Relaxed surfaces of LiBeSb (F-43m)

Miller indices refer to the conventional cell with roughly a = 5.9 Å. A slab's termination, or an adsorbate's site, needn't be the most stable one. Unless it was free, the lattice is the bulk crystal's, which may come from another functional.

A (331) slab (10 Be, 10 Li and 10 Sb atoms), relaxed in r2SCAN+rVV10 with the first 10 atoms held:
30
Lattice="4.1468 0 0 2.0734 9.0378 0 0 0 27.3977" pbc="T T F"
Sb 2.073 7.135 11.849
Be 4.147 5.708 12.185
Li 2.073 4.281 12.522
Sb 2.073 1.427 13.194
Be 0 0 13.531
Li 4.147 7.611 13.867
Sb 4.147 4.757 14.54
Be 2.073 3.33 14.876
Li 4.147 1.903 15.212
Sb 2.073 8.086 15.885
Li 2.073 8.905 7.165
Sb 2.073 6.192 7.727
Be 4.146 5.125 8.375
Li 2.073 3.407 8.515
Sb 2.073 0.517 9.062
Be 2.073 8.114 9.495
Li 4.146 6.887 9.968
Sb 4.146 3.778 10.474
Be 2.073 2.358 10.824
Li 4.147 0.934 11.164
Be 4.147 6.67 16.219
Li 2.074 5.317 16.387
Sb 2.073 2.39 17.267
Be 4.146 0.96 17.611
Li 4.145 8.641 17.798
Be 2.072 4.451 18.606
Sb 4.145 5.7 18.699
Li 4.144 2.754 19.45
Sb 4.145 0.051 19.957
Be 4.144 7.834 19.975

A (210) slab (20 Be, 20 Li and 20 Sb atoms), relaxed in r2SCAN+rVV10 with the first 22 atoms held:
60
Lattice="7.1825 0 0 -2.3942 10.7071 0 0 0 27.3934" pbc="T T F"
Li 4.788 1.071 11.73
Sb 5.985 3.747 11.73
Li 0 6.424 11.73
Sb 1.197 9.101 11.73
Be 3.591 3.212 12.385
Be -1.197 8.566 12.385
Sb 0 0 13.041
Li 1.197 2.677 13.041
Sb 2.394 5.354 13.041
Li 3.591 8.03 13.041
Be 0 4.818 13.697
Be 2.394 10.172 13.697
Sb 3.591 1.606 14.352
Li 4.788 4.283 14.352
Sb -1.197 6.96 14.352
Li 0 9.636 14.352
Be 1.197 1.071 15.008
Be 3.591 6.424 15.008
Li 5.985 0.535 15.664
Sb 0 3.212 15.664
Li 1.197 5.889 15.664
Sb 2.394 8.566 15.664
Li 2.555 1.692 7.397
Li -0.693 7.098 7.6
Sb 4.747 4.484 7.651
Sb -0.048 9.79 7.661
Be 5.378 2.31 7.936
Li 2.118 8.414 8.641
Be 5.039 9.291 8.614
Be 2.647 3.971 8.758
Sb 5.96 0.433 9.127
Sb 1.235 5.862 9.098
Li 0.122 3.35 9.234
Be 1.174 10.675 9.699
Be -1.152 5.4 9.769
Sb 4.79 7.531 10.34
Sb 2.402 2.12 10.372
Li -1.058 10.231 10.531
Li 3.736 4.971 10.621
Be 2.394 7.013 11.042
Be 0.003 1.615 11.086
Be 4.817 2.695 16.339
Be 0.028 8.021 16.353
Li 2.392 2.3 16.84
Li 4.773 7.664 16.837
Sb 3.592 4.819 17.025
Sb -1.153 10.201 17.036
Be 1.177 4.279 17.62
Be 3.635 9.655 17.704
Sb 4.781 1.014 18.301
Sb -0.058 6.354 18.279
Li 1.381 8.819 18.489
Li 6.01 3.562 18.625
Be 4.745 6.199 18.693
Be 2.415 0.816 18.782
Be -0.052 1.014 18.842
Li 2.272 5.736 19.604
Sb 1.364 2.735 19.676
Sb 3.754 8.134 19.724
Li -0.932 7.732 20.461
